Relaxed point defects in Ba4TiBi4 (P-43n)

Each is one defect in a periodic cell, named by the atoms that it adds and removes. Nearby atoms may have rearranged, and its site needn't be the most stable one. Unless it was free, the lattice is the bulk crystal's, which may come from another functional.

One Bi vacancy (Ba32Bi31Ti8, charge +3), relaxed in r2SCAN+rVV10:
71
Lattice="14.4494 0 0 0 14.4494 0 0 0 14.4494" pbc="T T T"
Ti 0.001 0.003 0
Ti 3.599 7.239 0.028
Ba 9.355 1.963 1.386
Ba 5.113 12.508 1.403
Bi 12.88 1.581 1.577
Bi 9.335 5.578 1.581
Bi 12.349 8.794 1.621
Bi 5.135 8.854 1.615
Bi 1.581 12.889 1.586
Bi 2.132 5.662 1.694
Ba 13.069 5.113 1.926
Ba 5.871 5.248 1.969
Ba 8.639 9.222 2.027
Ba 1.394 9.364 1.968
Bi 5.658 1.697 2.129
Ba 2.1 2.105 2.097
Ba 12.346 12.362 2.085
Bi 8.77 12.81 2.12
Ti 7.233 0.037 3.608
Ba 12.507 1.402 5.1
Bi 8.867 1.62 5.127
Ba 9.534 5.106 5.105
Ba 5.105 9.547 5.101
Ba 1.929 13.079 5.116
Ba 1.972 5.873 5.239
Ba 12.367 8.66 5.207
Bi 5.556 12.956 5.162
Bi 12.945 5.164 5.554
Bi 8.705 8.715 5.555
Bi 1.581 9.34 5.577
Bi 1.697 2.147 5.655
Bi 12.784 12.345 5.654
Ba 9.195 12.379 5.816
Ba 5.247 1.982 5.868
Ti 0.025 3.609 7.228
Ti 14.438 10.845 7.227
Ti 7.277 7.289 7.279
Ba 9.223 2.018 8.633
Bi 8.696 5.55 8.703
Bi 5.551 8.713 8.702
Ba 5.217 12.371 8.66
Bi 12.813 2.11 8.767
Bi 12.857 9.303 8.842
Bi 1.628 12.341 8.8
Bi 1.608 5.126 8.863
Ba 12.362 5.806 9.192
Ba 2.024 8.629 9.231
Ba 1.969 1.391 9.349
Bi 5.584 1.585 9.325
Bi 8.846 12.852 9.315
Ba 12.468 13.046 9.345
Ba 9.355 9.35 9.357
Ba 5.095 5.102 9.538
Ti 7.223 14.439 10.847
Bi 8.797 1.631 12.34
Ba 12.363 2.089 12.344
Bi 5.648 12.788 12.348
Ba 8.658 5.213 12.371
Ba 5.809 9.201 12.369
Ba 2.082 12.35 12.365
Ba 1.399 5.11 12.504
Ba 13.045 9.342 12.468
Bi 12.341 5.659 12.777
Bi 2.112 8.78 12.807
Bi 1.579 1.582 12.879
Bi 5.155 5.566 12.945
Bi 9.304 8.848 12.856
Bi 12.869 12.876 12.875
Ba 5.112 1.929 13.062
Ba 9.336 12.47 13.05
Ti 10.84 7.226 14.435

One Bi vacancy (Ba32Bi31Ti8, charge +1), relaxed in r2SCAN+rVV10:
71
Lattice="14.4494 0 0 0 14.4494 0 0 0 14.4494" pbc="T T T"
Ti -0.001 0.003 0.002
Ti 3.608 7.233 0.014
Ba 9.342 1.972 1.396
Ba 5.114 12.489 1.407
Bi 12.875 1.579 1.577
Bi 9.33 5.574 1.574
Bi 12.359 8.789 1.627
Bi 5.136 8.868 1.586
Bi 1.577 12.885 1.585
Bi 2.124 5.665 1.691
Ba 13.056 5.12 1.956
Ba 1.403 9.35 1.976
Bi 5.662 1.684 2.113
Ba 2.103 2.11 2.106
Ba 5.861 5.268 2.089
Ba 8.635 9.213 2.06
Ba 12.348 12.353 2.095
Bi 8.78 12.811 2.1
Ti 7.228 0.016 3.608
Ba 12.493 1.414 5.112
Bi 8.872 1.599 5.119
Ba 9.376 5.149 5.141
Ba 5.144 9.382 5.136
Bi 5.564 12.913 5.141
Ba 1.956 13.065 5.123
Ba 12.34 8.646 5.221
Ba 2.095 5.872 5.273
Bi 12.908 5.148 5.564
Bi 8.749 8.76 5.565
Bi 1.576 9.342 5.576
Bi 1.693 2.134 5.664
Bi 12.787 12.362 5.657
Ba 9.194 12.34 5.815
Ba 5.275 2.102 5.857
Ti 0.012 3.616 7.228
Ti 14.438 10.846 7.223
Ti 7.281 7.285 7.279
Ba 9.214 2.058 8.627
Ba 5.23 12.338 8.639
Bi 5.559 8.749 8.745
Bi 12.818 2.089 8.775
Bi 8.744 5.562 8.75
Bi 12.862 9.307 8.848
Bi 1.631 12.353 8.798
Bi 1.584 5.13 8.877
Ba 12.323 5.807 9.192
Ba 2.059 8.633 9.219
Ba 1.973 1.402 9.343
Bi 5.579 1.578 9.322
Ba 9.316 9.313 9.315
Bi 8.854 12.858 9.318
Ba 12.468 13.037 9.336
Ba 5.135 5.142 9.379
Ti 7.219 14.441 10.837
Bi 8.793 1.632 12.347
Ba 12.355 2.098 12.343
Ba 8.637 5.232 12.34
Ba 5.81 9.191 12.329
Ba 2.088 12.35 12.359
Bi 5.648 12.795 12.352
Ba 1.406 5.12 12.491
Ba 13.036 9.335 12.463
Bi 12.352 5.659 12.787
Bi 2.093 8.787 12.817
Bi 1.578 1.583 12.88
Bi 5.137 5.569 12.908
Bi 9.314 8.855 12.857
Bi 12.865 12.877 12.877
Ba 9.327 12.468 13.043
Ba 5.118 1.956 13.05
Ti 10.839 7.222 14.439

One Bi vacancy (Ba32Bi31Ti8, charge +2, atomic moments summing to 0.7 μB), relaxed in r2SCAN+rVV10:
71
Lattice="14.4494 0 0 0 14.4494 0 0 0 14.4494" pbc="T T T"
Ti 0.002 0.004 0.003
Ti 3.608 7.239 0.03
Ba 9.362 1.977 1.388
Ba 5.107 12.5 1.405
Bi 12.881 1.584 1.576
Bi 9.344 5.57 1.576
Bi 12.358 8.795 1.617
Bi 5.138 8.871 1.604
Bi 1.579 12.889 1.59
Bi 2.138 5.666 1.708
Ba 13.064 5.115 1.931
Ba 5.882 5.263 1.99
Ba 8.639 9.219 2.029
Ba 1.397 9.369 1.981
Bi 5.662 1.702 2.13
Ba 2.101 2.108 2.103
Ba 12.353 12.364 2.09
Bi 8.772 12.816 2.111
Ti 7.234 0.033 3.612
Ba 12.502 1.407 5.101
Bi 8.874 1.615 5.126
Ba 9.486 5.134 5.123
Ba 5.124 9.492 5.122
Ba 1.929 13.073 5.122
Ba 12.344 8.666 5.212
Bi 5.554 12.946 5.158
Ba 1.993 5.89 5.267
Bi 8.719 8.733 5.525
Bi 12.941 5.163 5.553
Bi 1.575 9.352 5.569
Bi 1.711 2.15 5.662
Bi 12.779 12.359 5.655
Ba 9.189 12.345 5.814
Ba 5.269 1.999 5.878
Ti 0.027 3.616 7.231
Ti 14.432 10.85 7.223
Ti 7.291 7.295 7.289
Ba 9.217 2.022 8.635
Bi 8.717 5.52 8.718
Bi 5.52 8.718 8.719
Ba 5.216 12.346 8.661
Bi 12.821 2.097 8.765
Bi 12.844 9.307 8.835
Bi 1.622 12.351 8.801
Bi 1.601 5.132 8.874
Ba 12.329 5.808 9.188
Ba 2.026 8.635 9.224
Bi 5.575 1.577 9.336
Ba 9.319 9.315 9.319
Bi 8.842 12.841 9.319
Ba 12.46 13.039 9.345
Ba 1.979 1.394 9.361
Ba 5.118 5.123 9.486
Ti 7.22 14.434 10.845
Bi 8.8 1.624 12.345
Ba 12.365 2.092 12.348
Ba 8.656 5.218 12.342
Ba 5.81 9.192 12.333
Ba 2.083 12.355 12.367
Bi 5.648 12.785 12.354
Ba 1.403 5.113 12.498
Ba 13.04 9.345 12.456
Bi 12.352 5.658 12.778
Bi 2.104 8.779 12.817
Bi 9.314 8.845 12.842
Bi 1.582 1.585 12.885
Bi 5.154 5.563 12.94
Bi 12.867 12.88 12.878
Ba 9.336 12.461 13.046
Ba 5.114 1.934 13.059
Ti 10.844 7.223 14.432

One Ba vacancy (Ba31Bi32Ti8, charge -2), relaxed in r2SCAN+rVV10:
71
Lattice="14.4494 0 0 0 14.4494 0 0 0 14.4494" pbc="T T T"
Ti 10.856 7.198 0.01
Ti 0.093 0.095 0.09
Ba 9.335 1.972 1.411
Ba 5.121 12.519 1.418
Bi 5.186 8.897 1.54
Bi 1.6 12.809 1.514
Bi 12.793 1.51 1.587
Bi 9.316 5.573 1.573
Bi 2.138 5.72 1.625
Bi 12.389 8.736 1.648
Ba 13.165 4.987 1.955
Ba 1.428 9.339 1.965
Ba 12.381 12.326 2.049
Bi 5.719 1.618 2.128
Ba 5.75 5.209 2.077
Ba 8.652 9.183 2.099
Bi 8.824 12.766 2.113
Ti 7.266 14.44 3.62
Ba 1.963 13.168 4.992
Ba 12.529 1.421 5.107
Ba 9.326 5.11 5.114
Ba 5.116 9.324 5.099
Bi 5.575 12.863 5.132
Bi 8.906 1.552 5.169
Ba 2.078 5.756 5.207
Ba 12.359 8.617 5.237
Bi 12.864 5.137 5.569
Bi 5.642 5.645 5.644
Bi 1.572 9.32 5.567
Bi 12.804 12.357 5.629
Bi 1.63 2.146 5.715
Ba 5.216 2.079 5.737
Bi 8.807 8.801 5.651
Ba 9.212 12.352 5.828
Ti 7.222 7.222 7.22
Ti 0.013 10.858 7.195
Ti 14.44 3.625 7.258
Ba 9.192 2.094 8.643
Ba 5.251 12.361 8.613
Bi 1.66 12.379 8.739
Bi 12.779 2.098 8.811
Bi 8.788 5.649 8.811
Bi 5.652 8.81 8.788
Bi 1.545 5.176 8.902
Bi 12.888 9.331 8.855
Ba 12.341 5.82 9.205
Ba 2.099 8.645 9.184
Ba 1.976 1.422 9.325
Bi 5.584 1.572 9.299
Ba 5.1 5.114 9.325
Ba 9.331 9.327 9.327
Bi 8.869 12.882 9.342
Ba 12.498 13.044 9.351
Ti 7.198 0.011 10.851
Ba 5.828 9.206 12.338
Ba 2.049 12.375 12.326
Bi 8.741 1.66 12.37
Ba 12.328 2.053 12.372
Ba 8.611 5.245 12.361
Bi 5.625 12.807 12.352
Ba 1.416 5.119 12.518
Ba 13.047 9.35 12.483
Bi 1.507 1.598 12.79
Bi 12.354 5.634 12.798
Bi 2.109 8.819 12.767
Bi 5.132 5.57 12.864
Bi 9.34 8.866 12.882
Bi 12.892 12.9 12.899
Ba 9.345 12.494 13.05
Ba 4.986 1.954 13.155
Ti 3.622 7.262 14.437

One Ba vacancy (Ba31Bi32Ti8, charge -1, atomic moments summing to 0.6 μB), relaxed in r2SCAN+rVV10:
71
Lattice="14.4494 0 0 0 14.4494 0 0 0 14.4494" pbc="T T T"
Ti 10.855 7.193 0.014
Ti 0.09 0.07 0.058
Ba 9.317 1.954 1.42
Ba 5.141 12.498 1.406
Bi 5.177 8.906 1.536
Bi 1.602 12.811 1.506
Bi 12.808 1.493 1.592
Bi 9.327 5.554 1.572
Bi 2.142 5.727 1.629
Bi 12.396 8.725 1.651
Ba 13.16 5.012 1.965
Ba 1.436 9.326 1.965
Bi 5.732 1.625 2.132
Ba 5.756 5.226 2.076
Ba 8.653 9.175 2.108
Ba 12.386 12.281 2.077
Bi 8.838 12.767 2.115
Ti 7.274 14.429 3.631
Ba 1.958 13.166 4.999
Ba 9.322 5.117 5.117
Ba 5.116 9.316 5.1
Bi 5.568 12.874 5.122
Ba 12.502 1.409 5.157
Bi 8.901 1.558 5.161
Ba 2.081 5.771 5.211
Ba 12.362 8.617 5.242
Bi 12.863 5.137 5.57
Bi 5.642 5.647 5.642
Bi 1.575 9.332 5.562
Bi 12.804 12.359 5.634
Bi 1.619 2.155 5.69
Bi 8.813 8.796 5.655
Ba 5.216 2.091 5.754
Ba 9.217 12.336 5.835
Ti 7.223 7.223 7.222
Ti 0.017 10.858 7.199
Ti 14.434 3.635 7.256
Ba 9.186 2.101 8.643
Ba 5.25 12.36 8.609
Bi 1.661 12.384 8.743
Bi 12.775 2.1 8.805
Bi 8.786 5.65 8.815
Bi 5.654 8.816 8.785
Bi 1.545 5.171 8.898
Bi 12.892 9.335 8.859
Ba 12.332 5.826 9.207
Ba 2.106 8.645 9.179
Ba 1.968 1.426 9.306
Bi 5.574 1.571 9.31
Ba 5.102 5.119 9.321
Ba 9.332 9.325 9.328
Bi 8.873 12.888 9.345
Ba 12.484 13.049 9.333
Ti 7.201 0.014 10.851
Ba 12.324 2.091 12.336
Ba 5.835 9.199 12.327
Ba 2.088 12.364 12.307
Bi 8.742 1.657 12.38
Ba 8.606 5.245 12.361
Bi 5.638 12.804 12.353
Ba 1.416 5.133 12.511
Ba 13.046 9.33 12.484
Bi 1.496 1.596 12.777
Bi 12.358 5.64 12.802
Bi 2.11 8.823 12.766
Bi 5.122 5.566 12.865
Bi 9.345 8.87 12.893
Bi 12.868 12.918 12.919
Ba 9.319 12.486 13.047
Ba 4.991 1.959 13.144
Ti 3.623 7.264 14.432

One interstitial Bi atom (Ba32Bi33Ti8, charge +1, atomic moments summing to 1.4 μB), relaxed in r2SCAN+rVV10:
73
Lattice="14.4494 0 0 0 14.4494 0 0 0 14.4494" pbc="T T T"
Bi 0.018 3.06 0.039
Ti 10.831 7.238 0.007
Ba 9.252 2.046 1.394
Ba 5.152 12.486 1.4
Bi 9.312 5.617 1.589
Bi 5.124 8.894 1.556
Bi 1.581 12.877 1.571
Bi 12.663 1.393 1.727
Bi 2.141 5.652 1.659
Bi 12.348 8.82 1.661
Ba 1.41 9.332 1.961
Bi 5.748 1.679 2.083
Ba 5.829 5.292 2.106
Ba 12.983 5.293 2.144
Ba 8.624 9.223 2.117
Ba 12.362 12.292 2.124
Bi 8.824 12.831 2.117
Ba 2.327 1.969 2.298
Ti 7.245 0.005 3.638
Bi 8.881 1.583 5.142
Ba 9.298 5.138 5.139
Ba 5.106 9.338 5.119
Bi 5.554 12.902 5.116
Ba 1.967 13.022 5.135
Ba 12.459 1.402 5.235
Ba 2.102 5.826 5.242
Ba 12.314 8.66 5.284
Bi 12.854 5.159 5.633
Bi 1.538 9.315 5.555
Bi 1.638 2.103 5.675
Bi 5.634 5.663 5.65
Bi 8.779 8.828 5.655
Bi 12.794 12.357 5.673
Ba 5.29 2.119 5.829
Ba 9.192 12.361 5.839
Ti 0 3.644 7.224
Ti 7.223 7.237 7.227
Ti -0.001 10.832 7.226
Ba 9.18 2.117 8.627
Ba 5.275 12.354 8.621
Bi 12.823 2.097 8.78
Bi 1.595 5.161 8.808
Bi 8.805 5.661 8.809
Bi 5.66 8.815 8.803
Bi 1.667 12.349 8.781
Bi 12.901 9.312 8.886
Ba 2.004 1.396 9.215
Ba 12.337 5.826 9.217
Ba 2.13 8.654 9.16
Bi 5.586 1.574 9.313
Ba 5.148 5.135 9.311
Ba 9.336 9.336 9.337
Bi 8.912 12.903 9.344
Ba 12.491 13.021 9.324
Ti 7.222 14.447 10.825
Ba 12.172 1.989 12.176
Ba 1.463 5.268 12.296
Ba 5.83 9.213 12.34
Ba 2.116 12.287 12.335
Bi 8.74 1.674 12.361
Ba 8.633 5.295 12.35
Bi 5.651 12.828 12.352
Ba 13.038 9.331 12.481
Bi 1.779 1.412 12.709
Bi 12.316 5.674 12.775
Bi 2.096 8.805 12.783
Bi 5.143 5.613 12.864
Bi 9.325 8.897 12.897
Bi 12.889 12.876 12.879
Ba 5.203 2.037 13.058
Ba 9.322 12.487 13.067
Ti 3.619 7.234 14.439
Ti 0.009 14.437 14.448

One interstitial Bi atom (Ba32Bi33Ti8, charge -1), relaxed in r2SCAN+rVV10:
73
Lattice="14.4494 0 0 0 14.4494 0 0 0 14.4494" pbc="T T T"
Ti 0.015 0.05 0.005
Ti 3.624 7.213 0.008
Ti 10.884 7.154 0.066
Ba 9.409 2.093 1.337
Ba 5.169 12.455 1.415
Bi 12.946 1.632 1.581
Bi 5.165 8.853 1.581
Bi 1.615 12.894 1.567
Bi 2.168 5.666 1.719
Bi 12.456 8.783 1.655
Bi 9.248 5.743 1.796
Bi 5.725 1.634 2.048
Ba 1.484 9.35 2.028
Ba 2.167 2.104 2.071
Ba 5.832 5.249 2.126
Ba 12.404 12.35 2.092
Bi 8.892 12.849 2.113
Ba 8.657 9.241 2.209
Ba 13.258 5.285 2.321
Ti 7.278 0.001 3.589
Ba 12.477 1.349 5.052
Bi 8.898 1.553 5.127
Ba 5.156 9.272 5.149
Bi 5.618 12.844 5.101
Ba 1.998 13.013 5.129
Ba 9.285 5.094 5.187
Ba 2.145 5.786 5.347
Ba 12.342 8.629 5.254
Bi 1.684 2.065 5.619
Bi 12.878 5.061 5.602
Bi 1.602 9.27 5.617
Bi 12.826 12.311 5.636
Bi 5.636 5.617 5.679
Ba 5.281 2.068 5.792
Bi 8.824 8.768 5.779
Ba 9.213 12.311 5.861
Ti 0.021 3.528 7.209
Ti 0.019 10.792 7.229
Ti 7.205 7.176 7.297
Bi 12.776 1.937 8.62
Ba 9.149 1.995 8.621
Ba 5.248 12.261 8.612
Bi 8.683 5.499 8.848
Bi 1.646 12.302 8.819
Ba 12.245 5.7 8.859
Bi 5.604 8.735 8.853
Bi 12.878 9.281 8.87
Bi 1.478 5.043 8.957
Ba 1.966 1.355 9.322
Bi 5.539 1.49 9.273
Ba 2.06 8.555 9.278
Ba 12.447 12.92 9.291
Ba 5.043 5.059 9.364
Bi 8.859 12.756 9.361
Ba 9.384 9.125 9.531
Ti 7.172 14.365 10.809
Bi 11.95 6.609 11.928
Ba 12.297 1.798 12.053
Bi 8.703 1.59 12.321
Ba 8.622 5.22 12.408
Ba 5.834 9.166 12.384
Ba 2.111 12.386 12.367
Bi 5.613 12.765 12.362
Ba 0.952 5.22 12.623
Ba 13.144 9.608 12.599
Bi 1.54 1.636 12.842
Bi 5.054 5.538 12.886
Bi 2.099 8.819 12.859
Bi 12.835 12.944 12.892
Ba 5.09 1.96 13.014
Bi 9.247 8.956 13.133
Ba 9.283 12.476 13.074
Bi 11.896 4.448 13.888

One interstitial Bi atom (Ba32Bi33Ti8, charge -3), relaxed in r2SCAN+rVV10:
73
Lattice="14.4494 0 0 0 14.4494 0 0 0 14.4494" pbc="T T T"
Bi 7.196 3.622 0.027
Ti 10.884 7.296 0.004
Ba 5.144 12.484 1.412
Bi 12.948 1.618 1.614
Ba 9.437 1.781 1.557
Bi 9.416 5.687 1.635
Bi 12.426 8.881 1.628
Bi 5.13 8.956 1.566
Bi 1.606 12.914 1.57
Bi 2.035 5.713 1.663
Ba 2.117 2.154 2.045
Ba 13.024 5.159 1.977
Ba 1.425 9.371 1.987
Ba 8.646 9.196 2.089
Ba 12.369 12.366 2.097
Bi 8.816 12.731 2.102
Bi 5.589 1.527 2.169
Ba 5.648 5.464 2.231
Ti 7.223 14.374 3.651
Ba 12.468 1.404 5.142
Ba 9.275 5.08 5.106
Ba 5.123 9.298 5.133
Ba 2.012 13.058 5.102
Bi 8.888 1.525 5.175
Ba 2.07 5.831 5.235
Ba 12.322 8.626 5.209
Bi 5.588 12.779 5.17
Bi 1.638 2.108 5.635
Bi 12.854 5.128 5.587
Bi 8.783 8.771 5.618
Bi 1.57 9.323 5.587
Bi 12.82 12.365 5.65
Bi 5.595 5.6 5.737
Ba 5.266 2.061 5.786
Ba 9.207 12.312 5.805
Ti -0.001 3.62 7.226
Ti 7.224 7.203 7.226
Ti 0.001 10.844 7.223
Ba 9.192 2.066 8.641
Ba 5.25 12.305 8.631
Bi 8.847 5.621 8.746
Bi 12.819 2.092 8.814
Bi 5.661 8.768 8.826
Bi 12.886 9.306 8.844
Bi 1.635 12.362 8.796
Bi 1.588 5.128 8.867
Bi 5.573 1.516 9.246
Ba 12.371 5.82 9.215
Ba 2.131 8.626 9.228
Ba 1.987 1.4 9.301
Ba 5.179 5.082 9.339
Ba 9.32 9.298 9.309
Bi 8.871 12.788 9.255
Ba 12.448 13.047 9.349
Ti 7.235 14.373 10.787
Ba 8.798 5.422 12.248
Bi 8.865 1.525 12.256
Bi 5.645 12.721 12.331
Ba 12.34 2.147 12.398
Ba 5.814 9.192 12.356
Ba 2.089 12.368 12.356
Ba 1.434 5.167 12.487
Ba 13.032 9.359 12.46
Bi 1.513 1.608 12.825
Bi 5.043 5.683 12.817
Bi 12.42 5.704 12.788
Bi 2.032 8.877 12.807
Ba 5.017 1.782 12.868
Bi 9.331 8.936 12.864
Bi 12.84 12.908 12.887
Ba 9.306 12.469 13.032
Ti 0.001 0.017 14.447
Ti 3.568 7.301 14.444

One interstitial Bi atom (Ba32Bi33Ti8, charge +2, atomic moments summing to 0.6 μB), loosely relaxed in r2SCAN+rVV10:
73
Lattice="14.4494 0 0 0 14.4494 0 0 0 14.4494" pbc="T T T"
Ti 14.442 0.001 0.008
Ti 3.632 7.218 0.008
Ti 10.765 7.22 0.002
Ba 9.294 1.928 1.405
Ba 5.129 12.49 1.403
Bi 12.854 1.542 1.587
Bi 9.315 5.55 1.565
Bi 5.095 8.88 1.572
Bi 1.576 12.921 1.602
Bi 2.13 5.646 1.695
Bi 12.304 8.8 1.66
Bi 5.647 1.64 2.106
Ba 2.098 2.081 2.104
Ba 5.847 5.244 2.114
Ba 8.533 9.187 2.131
Ba 12.324 12.397 2.106
Bi 8.78 12.773 2.117
Ba 12.924 4.94 2.152
Ba 1.513 9.524 2.162
Ti 7.217 14.44 3.636
Bi 8.868 1.558 5.136
Bi 5.568 12.87 5.138
Ba 12.457 1.375 5.154
Ba 9.286 5.1 5.172
Ba 5.13 9.328 5.165
Ba 1.977 13.072 5.161
Ba 2.091 5.816 5.276
Ba 12.327 8.621 5.277
Bi 1.633 2.117 5.637
Bi 12.845 5.134 5.631
Bi 5.633 5.646 5.645
Bi 8.791 8.79 5.647
Bi 1.576 9.307 5.632
Bi 12.802 12.33 5.632
Ba 5.241 2.098 5.819
Ba 9.187 12.339 5.831
Ti 14.435 3.595 7.227
Ti 7.212 7.216 7.231
Ti 14.438 10.845 7.227
Ba 9.181 2.089 8.639
Ba 5.243 12.326 8.639
Bi 12.8 2.099 8.816
Bi 1.564 5.139 8.829
Bi 8.776 5.64 8.829
Bi 5.622 8.774 8.816
Bi 12.842 9.297 8.81
Bi 1.625 12.327 8.826
Ba 12.314 5.814 9.175
Ba 2.081 8.624 9.188
Ba 1.973 1.371 9.295
Bi 5.561 1.543 9.321
Ba 5.123 5.092 9.293
Ba 9.282 9.326 9.291
Bi 8.861 12.872 9.336
Ba 12.449 13.056 9.3
Ti 7.21 14.437 10.837
Ba 12.323 2.04 12.346
Ba 1.524 4.909 12.298
Ba 8.526 5.234 12.345
Ba 5.847 9.169 12.345
Ba 12.896 9.527 12.286
Bi 8.776 1.653 12.356
Ba 2.094 12.389 12.354
Bi 5.648 12.767 12.353
Bi 12.279 5.635 12.786
Bi 2.146 8.827 12.789
Bi 1.577 1.533 12.864
Bi 5.087 5.533 12.898
Bi 9.303 8.881 12.899
Bi 12.845 12.917 12.873
Ba 5.128 1.92 13.055
Ba 9.288 12.498 13.062
Bi 14.406 7.232 14.395

One interstitial Bi atom (Ba32Bi33Ti8, charge -2, atomic moments summing to 0.8 μB), loosely relaxed in r2SCAN+rVV10:
73
Lattice="14.4494 0 0 0 14.4494 0 0 0 14.4494" pbc="T T T"
Bi 7.088 3.534 0.29
Ba 5.172 12.492 1.382
Ba 9.531 1.733 1.546
Bi 13.002 1.629 1.621
Bi 12.404 8.865 1.624
Bi 5.113 8.997 1.55
Bi 1.634 12.928 1.562
Bi 2.025 5.747 1.658
Bi 9.417 5.675 1.664
Ba 2.138 2.192 2.027
Ba 13.016 5.169 1.972
Ba 1.413 9.385 1.978
Bi 5.62 1.543 2.14
Ba 8.643 9.181 2.074
Ba 12.385 12.361 2.095
Bi 8.849 12.695 2.081
Ba 5.609 5.575 2.315
Ti 7.307 14.368 3.63
Ba 12.495 1.395 5.143
Ba 9.276 5.072 5.131
Ba 5.119 9.339 5.126
Bi 5.538 12.846 5.099
Ba 1.975 13.057 5.104
Bi 8.921 1.532 5.172
Ba 12.33 8.624 5.202
Ba 2.051 5.835 5.251
Bi 1.661 2.121 5.623
Bi 12.856 5.126 5.59
Bi 8.784 8.756 5.612
Bi 1.566 9.325 5.584
Bi 12.802 12.349 5.653
Ba 5.298 2.057 5.786
Bi 5.58 5.602 5.781
Ba 9.202 12.303 5.801
Ti 0.006 3.616 7.218
Ti 7.223 7.208 7.236
Ti 14.445 10.835 7.223
Ba 9.208 2.069 8.635
Ba 5.246 12.328 8.59
Bi 12.832 2.086 8.802
Bi 8.817 5.626 8.8
Bi 5.657 8.791 8.807
Bi 12.886 9.303 8.848
Bi 1.63 12.36 8.789
Bi 1.575 5.13 8.867
Bi 5.597 1.533 9.234
Ba 12.355 5.82 9.205
Ba 2.123 8.627 9.221
Bi 8.866 12.792 9.247
Ba 1.992 1.4 9.286
Ba 9.328 9.301 9.315
Ba 12.446 13.045 9.344
Ba 5.144 5.091 9.359
Ti 7.248 14.387 10.779
Bi 8.896 1.508 12.239
Ba 8.71 5.288 12.337
Ba 5.808 9.198 12.337
Ba 2.092 12.367 12.34
Bi 5.648 12.734 12.304
Ba 12.363 2.141 12.372
Ba 1.412 5.173 12.481
Ba 13.024 9.354 12.452
Bi 1.519 1.613 12.816
Ba 5.015 1.805 12.831
Bi 5.033 5.683 12.84
Bi 12.39 5.681 12.786
Bi 2.031 8.88 12.8
Bi 9.305 8.88 12.853
Bi 12.847 12.91 12.888
Ba 9.316 12.435 13.02
Ti 0.016 0.017 14.441
Ti 3.569 7.317 14.434
Ti 10.87 7.272 14.446

One interstitial Ti atom (Ba32Bi32Ti9, charge +4), relaxed in r2SCAN+rVV10:
73
Lattice="14.4494 0 0 0 14.4494 0 0 0 14.4494" pbc="T T T"
Ti 0.004 0.001 0.001
Ti 10.837 7.221 -0.001
Bi 12.945 1.59 1.6
Ba 9.599 2.256 1.608
Bi 2.137 5.607 1.629
Bi 9.292 5.677 1.615
Bi 5.167 8.769 1.609
Bi 12.317 8.841 1.624
Ba 4.854 12.193 1.606
Bi 1.507 12.863 1.606
Bi 5.749 1.531 1.784
Bi 8.696 12.916 1.784
Ba 13.086 5.18 1.986
Ba 1.365 9.276 1.983
Ba 2.069 2.083 2.106
Ba 5.826 5.263 2.102
Ba 8.63 9.182 2.107
Ba 12.379 12.365 2.11
Ti 7.225 0.001 3.57
Ba 12.54 1.406 5.15
Bi 8.847 1.546 5.074
Bi 5.606 12.903 5.071
Ba 9.35 5.185 5.156
Ba 12.345 8.627 5.245
Ba 5.096 9.265 5.155
Ba 1.918 13.049 5.154
Ba 2.098 5.825 5.255
Bi 12.889 5.116 5.571
Bi 5.658 5.628 5.645
Bi 8.785 8.829 5.649
Bi 1.558 9.336 5.572
Bi 1.682 2.107 5.66
Bi 12.776 12.349 5.66
Ba 5.239 2.125 5.851
Ba 9.22 12.331 5.856
Ti 0.001 3.62 7.224
Ti 7.225 7.224 7.225
Ti 0.002 10.832 7.227
Ba 9.23 2.116 8.59
Ba 5.231 12.329 8.587
Bi 12.787 2.086 8.789
Bi 8.775 5.618 8.81
Bi 5.67 8.828 8.804
Bi 1.673 12.355 8.794
Bi 1.549 5.124 8.882
Bi 12.904 9.316 8.875
Ba 12.335 5.814 9.205
Ba 2.112 8.63 9.198
Ba 1.924 1.411 9.302
Ba 5.087 5.19 9.286
Ba 9.361 9.258 9.293
Ba 12.533 13.035 9.306
Bi 5.619 1.548 9.363
Bi 8.841 12.899 9.372
Ti 7.226 -0.001 10.873
Ba 12.385 2.079 12.339
Ba 5.828 9.18 12.345
Ba 2.065 12.373 12.344
Ba 8.621 5.267 12.352
Ba 1.355 5.183 12.469
Ba 13.089 9.259 12.466
Bi 8.713 1.522 12.658
Bi 5.746 12.922 12.656
Ba 4.86 2.255 12.834
Bi 12.299 5.597 12.818
Bi 5.15 5.678 12.834
Bi 9.29 8.764 12.837
Bi 2.143 8.855 12.821
Ba 9.593 12.185 12.835
Bi 1.518 1.594 12.856
Bi 12.939 12.856 12.856
Ti 7.228 -0.001 14.445
Ti 3.609 7.229 14.448
